Relaxed structures from a DFT study of the ligand transfer F* + Al(CH3)3 → CH3* + AlF(CH3)2, which hands CH3 to a top Ga atom (originally bonded to 3 F and 2 O; already with 1 CH3 in place of as many F) on fluorinated β-Ga2O3(010), with 11.6 F per nm²

They can include metastable forms and reference structures, such as a clean host or a free molecule. Learned potentials proposed many of the starting structures, and made any amorphous part.

A slab (AlC4F31Ga48H12O56), relaxed in r2SCAN+rVV10 with the first 48 atoms held:
152
Lattice="11.595 0 0 -2.9132 11.8541 0 0 0 27.5" pbc="T T F"
F 0.421 1.846 6.002
F 6.207 1.847 6.006
F 2.45 10.017 6.001
F 8.243 10.016 6
F 1.438 5.93 6.186
F 7.235 5.929 6.186
F 4.337 5.929 6.371
F 10.134 5.93 6.371
Ga 0.072 5.023 7.224
Ga 5.868 5.022 7.224
Ga 2.802 6.839 7.224
Ga 8.6 6.838 7.224
F 1.545 0.019 7.572
F 7.342 0.02 7.572
Ga 1.18 1.976 7.566
Ga 6.975 1.976 7.567
O 1.456 3.825 7.609
F 4.438 3.794 7.647
O 7.253 3.825 7.608
F 10.237 3.793 7.646
O 1.418 8.035 7.608
O 7.216 8.034 7.609
F -1.565 8.067 7.646
F 4.232 8.066 7.645
Ga 1.692 9.885 7.566
Ga 7.489 9.884 7.566
F 1.327 11.842 7.574
F 7.126 11.844 7.573
O 0.003 5.939 8.832
O 2.871 5.923 8.832
O 5.801 5.938 8.832
O 8.669 5.922 8.832
O 2.711 2.022 8.922
O 8.508 2.022 8.923
Ga 2.882 4.02 8.894
Ga 8.68 4.019 8.893
Ga -0.009 7.841 8.893
Ga 5.79 7.84 8.894
O 0.161 9.838 8.921
O 5.959 9.839 8.92
Ga 4.268 1.071 9.055
Ga 10.066 1.071 9.054
O 0.104 1.823 9.086
O 5.9 1.823 9.087
O 2.77 10.037 9.085
O 8.567 10.038 9.085
Ga -1.396 10.79 9.053
Ga 4.402 10.79 9.053
Ga -0.04 4.844 10.315
Ga 5.745 4.863 10.345
Ga 2.912 7 10.333
Ga 8.717 7.008 10.322
O 4.139 3.986 10.413
O 9.945 3.966 10.379
O -1.283 7.905 10.379
O 4.523 7.879 10.384
O 1.534 3.856 10.469
O 7.324 3.858 10.47
O 1.34 8.01 10.467
O 7.137 8 10.47
O 4.274 0.059 10.589
O 10.058 0.056 10.58
Ga 1.349 1.875 10.558
Ga 7.129 1.865 10.563
Ga 1.537 10.003 10.557
Ga 7.329 9.998 10.554
O -1.382 11.81 10.57
O 4.407 11.806 10.576
Ga 8.749 4.075 11.887
O 5.833 5.845 11.918
O 0.031 5.878 11.853
O 2.813 6.005 11.89
O 8.622 5.994 11.871
Ga -0.095 7.79 11.892
Ga 5.708 7.769 11.898
O 2.793 2.076 11.974
O 8.569 2.082 11.986
Ga 2.972 4.081 11.968
O 0.1 9.781 11.983
O 5.904 9.779 11.976
Ga 4.357 1.075 12.143
Ga 10.155 1.095 12.106
O 0.178 1.94 12.078
O 5.957 1.969 12.082
O 2.72 9.892 12.073
O 8.514 9.904 12.067
Ga -1.474 10.779 12.091
Ga 4.325 10.768 12.098
O 9.988 4.062 13.365
Ga 0.022 4.824 13.353
Ga 2.867 7.021 13.416
Ga 8.654 7.008 13.398
O -1.323 7.803 13.397
O 4.487 7.82 13.387
Ga 1.477 1.868 13.544
O 1.568 3.889 13.463
O 7.368 3.914 13.541
O 4.1 4.154 13.543
Ga 5.764 4.815 13.464
O 1.296 7.972 13.519
O 7.104 7.963 13.509
Ga 1.455 9.99 13.545
Ga 7.261 9.998 13.536
O 4.345 0.019 13.642
O 10.131 0.05 13.62
Ga 7.214 1.873 13.562
O -1.449 11.808 13.607
O 4.369 11.814 13.607
F 5.767 2.049 14.833
O 2.853 2.068 14.823
F 0.105 5.93 14.816
F -0.021 2.061 14.869
O 8.573 2.107 14.887
Ga 8.868 3.967 14.865
F 8.62 5.931 14.886
F 5.962 5.968 14.891
Ga -0.162 7.887 14.874
Ga 5.639 7.899 14.864
O 0.121 9.762 14.908
F 2.948 9.791 14.887
O 5.942 9.761 14.877
F 8.731 9.771 14.865
F 2.863 6.074 14.956
Ga 2.867 3.963 15.086
Ga 10.028 1.063 15.186
Ga -1.341 10.808 15.162
Ga 4.5 10.808 15.164
Ga 4.241 0.96 15.3
H 0.655 4.103 16.368
F 4.493 4.109 16.379
F 9.759 4.059 16.371
F 4.911 7.822 16.449
F -0.828 7.73 16.478
F 10.173 0.072 16.587
F -1.541 11.778 16.578
F 4.334 11.782 16.578
C 1.699 4.103 16.689
H 1.814 10.925 16.897
C 4.413 0.106 17.015
H 1.777 3.212 17.323
H 1.76 5.033 17.271
H 3.448 0.133 17.513
H 5.164 0.635 17.596
H 3.235 6.941 17.827
Al 3.78 4.43 17.957
C 3.618 6.249 18.577
H 3.378 2.014 18.798
H 4.575 6.658 18.911
C 3.919 2.899 19.132
H 4.961 2.599 19.276
H 2.942 6.264 19.438
H 3.528 3.162 20.119

A slab (AlC4F31Ga48H12O56), relaxed in r2SCAN+rVV10 with the first 48 atoms held:
152
Lattice="11.595 0 0 -2.9132 11.8541 0 0 0 27.5" pbc="T T F"
F 0.421 1.846 6.002
F 6.207 1.847 6.006
F 2.45 10.017 6.001
F 8.243 10.016 6
F 1.438 5.93 6.186
F 7.235 5.929 6.186
F 4.337 5.929 6.371
F 10.134 5.93 6.371
Ga 0.072 5.023 7.224
Ga 5.868 5.022 7.224
Ga 2.802 6.839 7.224
Ga 8.6 6.838 7.224
F 1.545 0.019 7.572
F 7.342 0.02 7.572
Ga 1.18 1.976 7.566
Ga 6.975 1.976 7.567
O 1.456 3.825 7.609
F 4.438 3.794 7.647
O 7.253 3.825 7.608
F 10.237 3.793 7.646
O 1.418 8.035 7.608
O 7.216 8.034 7.609
F -1.565 8.067 7.646
F 4.232 8.066 7.645
Ga 1.692 9.885 7.566
Ga 7.489 9.884 7.566
F 1.327 11.842 7.574
F 7.126 11.844 7.573
O 0.003 5.939 8.832
O 2.871 5.923 8.832
O 5.801 5.938 8.832
O 8.669 5.922 8.832
O 2.711 2.022 8.922
O 8.508 2.022 8.923
Ga 2.882 4.02 8.894
Ga 8.68 4.019 8.893
Ga -0.009 7.841 8.893
Ga 5.79 7.84 8.894
O 0.161 9.838 8.921
O 5.959 9.839 8.92
Ga 4.268 1.071 9.055
Ga 10.066 1.071 9.054
O 0.104 1.823 9.086
O 5.9 1.823 9.087
O 2.77 10.037 9.085
O 8.567 10.038 9.085
Ga -1.396 10.79 9.053
Ga 4.402 10.79 9.053
Ga 5.744 4.845 10.316
Ga -0.045 4.865 10.33
Ga 2.91 7.022 10.308
Ga 8.731 7.001 10.345
O 4.149 3.946 10.382
O 9.943 3.981 10.389
O -1.261 7.884 10.421
O 4.525 7.89 10.376
O 1.521 3.842 10.469
O 7.329 3.869 10.467
O 1.342 8.012 10.469
O 7.143 7.999 10.465
Ga 7.338 9.999 10.547
O 4.265 0.06 10.586
O 10.055 0.058 10.577
Ga 1.335 1.847 10.568
Ga 7.134 1.869 10.561
Ga 1.518 9.995 10.554
O -1.395 11.793 10.591
O 4.409 11.812 10.572
O 2.835 5.969 11.835
Ga 2.95 4.051 11.884
Ga 8.743 4.096 11.898
O 0.038 5.871 11.881
O 5.842 5.851 11.867
O 8.647 6.029 11.926
Ga 5.726 7.769 11.878
O 2.77 2.06 12
O 8.551 2.093 11.974
Ga -0.092 7.795 11.996
O 0.089 9.789 11.986
O 5.884 9.783 11.965
Ga 4.355 1.085 12.13
Ga 10.127 1.112 12.094
O 0.177 1.91 12.103
O 5.954 1.976 12.071
O 2.711 9.915 12.065
O 8.499 9.886 12.066
Ga -1.492 10.78 12.147
Ga 4.311 10.789 12.098
Ga 2.846 7.048 13.313
O 4.483 7.782 13.347
O 9.967 4.012 13.374
O 4.177 4.072 13.425
Ga -0.021 4.823 13.378
Ga 5.806 4.847 13.398
O 1.547 3.878 13.46
O 7.364 3.912 13.526
Ga 8.71 7.081 13.459
O 7.078 7.936 13.515
O 1.307 7.962 13.472
Ga 1.448 10.004 13.524
Ga 7.181 10.014 13.497
O 4.342 0.064 13.645
O 10.064 0.064 13.592
Ga 1.427 1.754 13.592
Ga 7.182 1.88 13.571
O -1.233 7.79 13.582
O 4.335 11.825 13.615
O -1.459 11.724 13.711
F 5.707 2.094 14.841
Ga 2.905 3.959 14.789
F 2.863 5.92 14.784
Ga 5.597 7.89 14.845
F 8.509 9.878 14.816
F -0.061 2.062 14.893
O 2.782 2.123 14.898
O 8.541 2.105 14.894
Ga 8.84 3.968 14.871
F -0.016 5.722 14.925
F 5.848 5.91 14.9
F 8.551 5.926 14.888
O 5.863 9.744 14.861
O 0.24 9.831 14.912
F 2.938 9.767 14.868
Ga 9.992 1.04 15.172
Ga -0.034 7.964 15.198
Ga 4.448 10.812 15.172
Ga 4.182 0.941 15.303
Ga -1.408 10.522 15.316
F -1.515 8.727 16.208
H 1.945 6.95 16.409
F 4.719 7.751 16.361
F 9.522 4.104 16.477
F -1.572 11.749 16.543
F 10.042 0.061 16.59
F 2.689 4.331 16.624
F 4.191 11.759 16.59
C 0.979 7.306 16.778
C 4.316 0.333 17.119
H 0.298 6.536 17.16
H 1.662 11.131 17.152
H 1.122 8.097 17.511
H 3.346 0.49 17.586
H 5.1 0.898 17.619
H -0.267 4.088 17.775
Al 1.977 5.314 17.979
H 4.089 6.717 18.284
C 0.436 4.327 18.575
C 3.405 6.177 18.939
H 0.758 3.378 19.018
H -0.121 4.868 19.345
H 3.987 5.437 19.497
H 3.012 6.888 19.671

A slab (AlC4F31Ga48H12O56), relaxed in r2SCAN+rVV10 with the first 48 atoms held:
152
Lattice="11.595 0 0 -2.9132 11.8541 0 0 0 27.5" pbc="T T F"
F 0.421 1.846 6.002
F 6.207 1.847 6.006
F 2.45 10.017 6.001
F 8.243 10.016 6
F 1.438 5.93 6.186
F 7.235 5.929 6.186
F 4.337 5.929 6.371
F 10.134 5.93 6.371
Ga 0.072 5.023 7.224
Ga 5.868 5.022 7.224
Ga 2.802 6.839 7.224
Ga 8.6 6.838 7.224
F 1.545 0.019 7.572
F 7.342 0.02 7.572
Ga 1.18 1.976 7.566
Ga 6.975 1.976 7.567
O 1.456 3.825 7.609
F 4.438 3.794 7.647
O 7.253 3.825 7.608
F 10.237 3.793 7.646
O 1.418 8.035 7.608
O 7.216 8.034 7.609
F -1.565 8.067 7.646
F 4.232 8.066 7.645
Ga 1.692 9.885 7.566
Ga 7.489 9.884 7.566
F 1.327 11.842 7.574
F 7.126 11.844 7.573
O 0.003 5.939 8.832
O 2.871 5.923 8.832
O 5.801 5.938 8.832
O 8.669 5.922 8.832
O 2.711 2.022 8.922
O 8.508 2.022 8.923
Ga 2.882 4.02 8.894
Ga 8.68 4.019 8.893
Ga -0.009 7.841 8.893
Ga 5.79 7.84 8.894
O 0.161 9.838 8.921
O 5.959 9.839 8.92
Ga 4.268 1.071 9.055
Ga 10.066 1.071 9.054
O 0.104 1.823 9.086
O 5.9 1.823 9.087
O 2.77 10.037 9.085
O 8.567 10.038 9.085
Ga -1.396 10.79 9.053
Ga 4.402 10.79 9.053
Ga 5.761 4.838 10.307
Ga 2.918 7.007 10.327
Ga 8.71 7.001 10.329
O 4.148 3.967 10.376
O 9.936 3.984 10.407
Ga -0.057 4.867 10.354
O -1.273 7.878 10.384
O 4.51 7.911 10.37
O 1.527 3.855 10.472
O 7.329 3.852 10.464
O 1.342 8.002 10.478
O 7.137 8.016 10.463
O 4.259 0.06 10.59
O 10.072 0.057 10.581
Ga 1.334 1.863 10.56
Ga 7.144 1.872 10.562
Ga 1.536 10.003 10.562
Ga 7.333 10.003 10.554
O -1.386 11.805 10.579
O 4.415 11.809 10.571
O 5.825 5.892 11.831
Ga 2.954 4.075 11.875
O 0.045 5.841 11.933
O 2.817 5.989 11.879
O 8.607 6.007 11.881
Ga -0.09 7.762 11.899
Ga 5.696 7.801 11.876
O 2.787 2.081 12.001
O 8.585 2.07 11.976
Ga 8.764 4.078 11.971
O 0.109 9.77 11.986
O 5.894 9.791 11.986
Ga 4.366 1.073 12.143
Ga 10.16 1.091 12.113
O 5.97 1.935 12.079
O 0.18 1.959 12.09
O 2.714 9.92 12.081
O 8.512 9.903 12.073
Ga -1.467 10.763 12.099
Ga 4.32 10.797 12.106
Ga 5.853 4.849 13.329
O 7.366 3.895 13.448
O 4.216 4.091 13.355
Ga 2.841 6.982 13.42
Ga 8.658 7.027 13.401
O -1.316 7.826 13.377
O 4.446 7.799 13.361
O 1.581 3.904 13.539
O 9.91 4.097 13.491
Ga -0.043 4.792 13.485
O 7.076 7.961 13.504
Ga 7.25 10.008 13.542
O 10.145 0.05 13.625
Ga 1.475 1.858 13.555
Ga 7.248 1.907 13.558
O 1.315 7.965 13.551
Ga 1.458 9.995 13.555
O -1.419 11.803 13.613
O 4.365 11.834 13.618
O 4.313 0.04 13.659
Ga 3.101 3.941 14.814
F 5.871 5.944 14.824
Ga 5.598 7.913 14.826
F 0.077 1.968 14.88
O 2.835 2.128 14.918
F 5.727 2.053 14.855
O 8.576 2.092 14.889
F 2.854 5.857 14.925
F 0.182 5.979 14.884
F 8.701 6.062 14.927
Ga -0.196 7.889 14.879
O 0.116 9.753 14.899
F 2.935 9.843 14.898
O 5.923 9.759 14.889
F 8.717 9.755 14.855
Ga 10.054 1.11 15.185
Ga 8.799 3.989 15.206
Ga -1.358 10.783 15.167
Ga 4.505 10.845 15.177
Ga 4.228 0.936 15.33
H 6.559 3.635 16.125
F 10.356 3.845 16.102
F 4.696 7.775 16.32
F 4.178 4.097 16.379
F -0.994 7.821 16.433
F 10.143 0.062 16.556
C 7.354 4.209 16.61
F -1.553 11.741 16.587
F 4.298 11.784 16.613
H 7.199 5.279 16.717
H 1.195 10.813 16.861
C 4.264 0.023 17.024
H 5.223 0.171 17.504
H 7.764 3.715 17.489
H 3.453 0.413 17.633
Al 5.366 4.281 17.78
H 6.071 1.857 18.33
H 5.831 6.779 18.312
H 4.137 6.405 18.486
C 5.141 6 18.634
C 5.457 2.632 18.791
H 4.486 2.194 19.031
H 5.931 2.878 19.747
H 5.283 5.859 19.71

A slab (C2F30Ga48H6O56), relaxed in r2SCAN+rVV10 with the first 48 atoms held:
142
Lattice="11.595 0 0 -2.9132 11.8541 0 0 0 27.5" pbc="T T F"
F 0.421 1.846 6.002
F 6.207 1.847 6.006
F 2.45 10.017 6.001
F 8.243 10.016 6
F 1.438 5.93 6.186
F 7.235 5.929 6.186
F 4.337 5.929 6.371
F 10.134 5.93 6.371
Ga 0.072 5.023 7.224
Ga 5.868 5.022 7.224
Ga 2.802 6.839 7.224
Ga 8.6 6.838 7.224
F 1.545 0.019 7.572
F 7.342 0.02 7.572
Ga 1.18 1.976 7.566
Ga 6.975 1.976 7.567
O 1.456 3.825 7.609
F 4.438 3.794 7.647
O 7.253 3.825 7.608
F 10.237 3.793 7.646
O 1.418 8.035 7.608
O 7.216 8.034 7.609
F -1.565 8.067 7.646
F 4.232 8.066 7.645
Ga 1.692 9.885 7.566
Ga 7.489 9.884 7.566
F 1.327 11.842 7.574
F 7.126 11.844 7.573
O 0.003 5.939 8.832
O 2.871 5.923 8.832
O 5.801 5.938 8.832
O 8.669 5.922 8.832
O 2.711 2.022 8.922
O 8.508 2.022 8.923
Ga 2.882 4.02 8.894
Ga 8.68 4.019 8.893
Ga -0.009 7.841 8.893
Ga 5.79 7.84 8.894
O 0.161 9.838 8.921
O 5.959 9.839 8.92
Ga 4.268 1.071 9.055
Ga 10.066 1.071 9.054
O 0.104 1.823 9.086
O 5.9 1.823 9.087
O 2.77 10.037 9.085
O 8.567 10.038 9.085
Ga -1.396 10.79 9.053
Ga 4.402 10.79 9.053
Ga -0.031 4.854 10.319
Ga 5.751 4.857 10.328
Ga 2.911 7.011 10.329
Ga 8.713 7.009 10.325
O 4.153 3.971 10.388
O 9.953 3.975 10.373
O -1.286 7.896 10.378
O 4.523 7.886 10.378
Ga 7.115 1.857 10.548
O 7.328 3.848 10.482
O 1.539 3.855 10.459
O 1.334 8.004 10.463
O 7.138 8.006 10.476
O 10.063 0.049 10.578
O 4.279 0.071 10.593
Ga 1.36 1.866 10.565
Ga 1.533 10.013 10.569
Ga 7.332 9.992 10.564
O -1.392 11.808 10.574
O 4.413 11.803 10.584
Ga 2.968 4.066 11.908
Ga 8.78 4.09 11.876
O 0.026 5.879 11.861
O 5.849 5.869 11.882
O 2.844 5.995 11.879
O 8.606 5.996 11.88
Ga -0.097 7.797 11.898
Ga 5.691 7.79 11.902
O 2.783 2.078 12.008
O 8.613 2.078 11.961
O 0.083 9.766 11.976
O 5.895 9.773 11.99
Ga 10.194 1.063 12.107
O 5.973 1.944 12.112
O 0.174 1.971 12.078
O 2.726 9.83 12.065
O 8.501 9.918 12.09
Ga 4.301 10.744 12.097
Ga -1.471 10.778 12.098
Ga 4.342 1.03 12.22
Ga 7.344 1.823 13.425
O 1.595 3.956 13.432
O 4.221 4.013 13.42
O 9.974 4.079 13.383
Ga 0.015 4.848 13.38
Ga 5.815 4.846 13.401
Ga 2.836 7.021 13.407
Ga 8.642 7.014 13.413
O -1.334 7.792 13.395
O 4.475 7.777 13.399
O 7.356 3.869 13.544
O 1.275 7.955 13.532
O 10.079 0.052 13.634
Ga 1.428 1.893 13.575
O 7.091 7.966 13.55
Ga 1.462 10.046 13.575
Ga 7.259 9.999 13.58
O -1.497 11.836 13.598
O 4.349 11.8 13.607
O 1.399 11.853 13.654
F -0.18 2.127 14.816
O 8.475 2.084 14.904
Ga 3.041 3.939 14.873
Ga 8.837 3.958 14.874
F 0.094 5.913 14.87
F 2.815 5.904 14.874
F 5.892 5.925 14.881
F 8.561 5.908 14.879
Ga -0.193 7.883 14.888
Ga 5.605 7.898 14.893
O 0.135 9.733 14.938
F 2.948 9.734 14.893
O 5.905 9.764 14.9
F 8.755 9.86 14.891
O 2.516 2.182 15.041
Ga -1.251 10.857 15.131
Ga 9.954 1.056 15.21
Ga 4.436 10.802 15.185
H 4.555 0.406 16.291
F 9.659 4.008 16.41
F -1.033 7.731 16.408
F 4.796 7.773 16.43
F 3.762 4.004 16.493
F 10.234 0.112 16.62
F -1.43 11.842 16.575
F 4.306 11.809 16.576
Ga 2.628 1.828 16.99
C 4.277 0.86 17.244
H 0.702 3.479 17.176
H 5.086 1.519 17.558
C 1.175 2.765 17.853
H 4.169 0.071 17.989
H 0.412 2.051 18.169
H 1.529 3.309 18.728

A slab (AlC4F31Ga48H12O56), relaxed in r2SCAN+rVV10 with the first 48 atoms held:
152
Lattice="11.595 0 0 -2.9132 11.8541 0 0 0 27.5" pbc="T T F"
F 0.421 1.846 6.002
F 6.207 1.847 6.006
F 2.45 10.017 6.001
F 8.243 10.016 6
F 1.438 5.93 6.186
F 7.235 5.929 6.186
F 4.337 5.929 6.371
F 10.134 5.93 6.371
Ga 0.072 5.023 7.224
Ga 5.868 5.022 7.224
Ga 2.802 6.839 7.224
Ga 8.6 6.838 7.224
F 1.545 0.019 7.572
F 7.342 0.02 7.572
Ga 1.18 1.976 7.566
Ga 6.975 1.976 7.567
O 1.456 3.825 7.609
F 4.438 3.794 7.647
O 7.253 3.825 7.608
F 10.237 3.793 7.646
O 1.418 8.035 7.608
O 7.216 8.034 7.609
F -1.565 8.067 7.646
F 4.232 8.066 7.645
Ga 1.692 9.885 7.566
Ga 7.489 9.884 7.566
F 1.327 11.842 7.574
F 7.126 11.844 7.573
O 0.003 5.939 8.832
O 2.871 5.923 8.832
O 5.801 5.938 8.832
O 8.669 5.922 8.832
O 2.711 2.022 8.922
O 8.508 2.022 8.923
Ga 2.882 4.02 8.894
Ga 8.68 4.019 8.893
Ga -0.009 7.841 8.893
Ga 5.79 7.84 8.894
O 0.161 9.838 8.921
O 5.959 9.839 8.92
Ga 4.268 1.071 9.055
Ga 10.066 1.071 9.054
O 0.104 1.823 9.086
O 5.9 1.823 9.087
O 2.77 10.037 9.085
O 8.567 10.038 9.085
Ga -1.396 10.79 9.053
Ga 4.402 10.79 9.053
Ga -0.04 4.844 10.315
Ga 5.745 4.863 10.345
Ga 2.912 7 10.333
Ga 8.717 7.008 10.322
O 4.139 3.986 10.413
O 9.945 3.966 10.379
O -1.282 7.905 10.379
O 4.523 7.88 10.384
O 1.534 3.856 10.469
O 7.324 3.858 10.47
O 1.34 8.01 10.467
O 7.137 8 10.47
O 4.274 0.059 10.589
O 10.058 0.056 10.58
Ga 1.349 1.875 10.558
Ga 7.129 1.865 10.563
Ga 1.537 10.002 10.557
Ga 7.329 9.998 10.554
O -1.382 11.81 10.57
O 4.407 11.806 10.576
Ga 8.749 4.075 11.887
O 5.833 5.845 11.918
O 0.031 5.878 11.853
O 2.813 6.005 11.89
O 8.622 5.994 11.871
Ga -0.095 7.79 11.892
Ga 5.708 7.77 11.898
O 2.793 2.076 11.974
O 8.569 2.082 11.986
Ga 2.972 4.081 11.968
O 0.1 9.781 11.984
O 5.904 9.779 11.976
Ga 4.357 1.075 12.143
Ga 10.155 1.094 12.106
O 0.178 1.94 12.078
O 5.957 1.969 12.082
O 2.72 9.892 12.073
O 8.514 9.904 12.067
Ga -1.474 10.779 12.091
Ga 4.325 10.769 12.098
O 9.988 4.062 13.366
Ga 0.022 4.824 13.354
Ga 2.867 7.021 13.416
Ga 8.654 7.008 13.398
O -1.323 7.803 13.396
O 4.486 7.82 13.387
Ga 1.478 1.867 13.544
O 1.567 3.889 13.462
O 7.368 3.915 13.541
O 4.1 4.154 13.543
Ga 5.764 4.815 13.464
O 1.296 7.972 13.52
O 7.103 7.963 13.509
Ga 1.455 9.99 13.545
Ga 7.261 9.998 13.536
O 4.345 0.019 13.642
O 10.131 0.05 13.62
Ga 7.214 1.873 13.562
O -1.449 11.808 13.607
O 4.369 11.814 13.607
F 5.767 2.05 14.833
O 2.853 2.068 14.823
F 0.106 5.93 14.817
F -0.021 2.061 14.869
O 8.573 2.108 14.887
Ga 8.868 3.967 14.865
F 8.62 5.931 14.886
F 5.962 5.968 14.891
Ga -0.163 7.887 14.874
Ga 5.639 7.899 14.864
O 0.121 9.761 14.909
F 2.948 9.791 14.887
O 5.942 9.761 14.877
F 8.731 9.77 14.864
F 2.864 6.075 14.956
Ga 2.867 3.964 15.086
Ga 10.028 1.064 15.186
Ga -1.341 10.807 15.163
Ga 4.5 10.809 15.164
Ga 4.241 0.96 15.3
H 0.655 4.093 16.373
F 4.492 4.109 16.38
F 9.76 4.058 16.371
F 4.91 7.822 16.449
F -0.835 7.731 16.475
F 10.172 0.072 16.587
F -1.543 11.778 16.578
F 4.333 11.783 16.578
C 1.7 4.102 16.689
H 1.812 10.925 16.897
C 4.412 0.105 17.015
H 1.786 3.215 17.327
H 1.759 5.036 17.266
H 3.447 0.133 17.512
H 5.162 0.634 17.597
H 3.233 6.94 17.828
Al 3.782 4.431 17.959
C 3.615 6.249 18.578
H 3.389 2.013 18.801
H 4.571 6.659 18.914
C 3.927 2.901 19.135
H 4.97 2.605 19.279
H 2.938 6.264 19.438
H 3.535 3.163 20.122

A slab (AlC4F31Ga48H12O56), relaxed in r2SCAN+rVV10 with the first 48 atoms held:
152
Lattice="11.595 0 0 -2.9132 11.8541 0 0 0 27.5" pbc="T T F"
F 0.421 1.846 6.002
F 6.207 1.847 6.006
F 2.45 10.017 6.001
F 8.243 10.016 6
F 1.438 5.93 6.186
F 7.235 5.929 6.186
F 4.337 5.929 6.371
F 10.134 5.93 6.371
Ga 0.072 5.023 7.224
Ga 5.868 5.022 7.224
Ga 2.802 6.839 7.224
Ga 8.6 6.838 7.224
F 1.545 0.019 7.572
F 7.342 0.02 7.572
Ga 1.18 1.976 7.566
Ga 6.975 1.976 7.567
O 1.456 3.825 7.609
F 4.438 3.794 7.647
O 7.253 3.825 7.608
F 10.237 3.793 7.646
O 1.418 8.035 7.608
O 7.216 8.034 7.609
F -1.565 8.067 7.646
F 4.232 8.066 7.645
Ga 1.692 9.885 7.566
Ga 7.489 9.884 7.566
F 1.327 11.842 7.574
F 7.126 11.844 7.573
O 0.003 5.939 8.832
O 2.871 5.923 8.832
O 5.801 5.938 8.832
O 8.669 5.922 8.832
O 2.711 2.022 8.922
O 8.508 2.022 8.923
Ga 2.882 4.02 8.894
Ga 8.68 4.019 8.893
Ga -0.009 7.841 8.893
Ga 5.79 7.84 8.894
O 0.161 9.838 8.921
O 5.959 9.839 8.92
Ga 4.268 1.071 9.055
Ga 10.066 1.071 9.054
O 0.104 1.823 9.086
O 5.9 1.823 9.087
O 2.77 10.037 9.085
O 8.567 10.038 9.085
Ga -1.396 10.79 9.053
Ga 4.402 10.79 9.053
Ga -0.04 4.844 10.316
Ga 5.745 4.862 10.345
Ga 2.913 7.001 10.332
Ga 8.717 7.008 10.322
O 4.138 3.986 10.413
O 9.945 3.966 10.379
O -1.282 7.904 10.379
O 4.523 7.88 10.384
O 1.534 3.856 10.469
O 7.324 3.858 10.47
O 1.34 8.011 10.467
O 7.137 8 10.47
O 4.274 0.059 10.59
O 10.057 0.057 10.58
Ga 1.349 1.875 10.558
Ga 7.129 1.865 10.562
Ga 1.537 10.003 10.557
Ga 7.329 9.998 10.554
O -1.382 11.811 10.57
O 4.407 11.807 10.576
Ga 8.749 4.075 11.888
O 5.832 5.844 11.917
O 0.031 5.878 11.854
O 2.814 6.006 11.888
O 8.621 5.993 11.871
Ga -0.095 7.79 11.891
Ga 5.71 7.769 11.898
O 2.793 2.076 11.976
O 8.568 2.081 11.987
Ga 2.971 4.082 11.969
O 0.099 9.782 11.984
O 5.904 9.779 11.975
Ga 4.357 1.075 12.144
Ga 10.155 1.094 12.106
O 0.179 1.939 12.079
O 5.957 1.969 12.082
O 2.719 9.893 12.073
O 8.514 9.906 12.067
Ga -1.475 10.781 12.092
Ga 4.325 10.768 12.097
O 9.987 4.063 13.368
Ga 0.021 4.827 13.357
Ga 2.868 7.027 13.411
Ga 8.654 7.006 13.398
O -1.323 7.801 13.394
O 4.489 7.825 13.387
Ga 1.477 1.869 13.546
O 1.566 3.89 13.462
O 7.369 3.914 13.539
O 4.099 4.153 13.544
Ga 5.764 4.812 13.462
O 1.294 7.972 13.517
O 7.105 7.963 13.508
Ga 1.453 9.992 13.545
Ga 7.261 9.997 13.534
O 4.343 0.022 13.645
O 10.127 0.048 13.618
Ga 7.213 1.872 13.561
O -1.449 11.809 13.609
O 4.366 11.812 13.606
O 2.849 2.073 14.83
F 5.765 2.054 14.832
F 0.111 5.929 14.823
F -0.026 2.056 14.865
O 8.57 2.105 14.888
Ga 8.867 3.966 14.866
F 8.619 5.929 14.887
F 5.963 5.967 14.887
F 2.871 6.084 14.949
Ga -0.165 7.886 14.87
Ga 5.642 7.897 14.865
O 0.121 9.76 14.906
F 2.943 9.788 14.889
O 5.942 9.76 14.876
F 8.731 9.771 14.864
Ga 2.864 3.97 15.088
Ga 10.022 1.058 15.185
Ga -1.341 10.805 15.164
Ga 4.498 10.804 15.16
Ga 4.239 0.965 15.301
H 0.669 3.867 16.385
F 4.483 4.138 16.39
F 9.753 4.054 16.375
F -0.859 7.737 16.463
F 4.934 7.814 16.458
F 10.179 0.071 16.588
F -1.531 11.769 16.584
F 4.334 11.769 16.579
C 1.687 4.131 16.68
H 1.777 10.936 16.918
C 4.413 0.128 17.024
H 1.597 5.128 17.117
H 1.906 3.365 17.443
H 3.456 0.194 17.535
H 5.192 0.638 17.585
H 3.102 6.968 17.727
Al 3.769 4.493 17.96
C 3.484 6.317 18.513
H 3.732 2.046 18.834
H 4.402 6.781 18.881
C 3.996 3.034 19.208
H 2.767 6.316 19.341
H 5.036 2.981 19.545
H 3.391 3.218 20.1
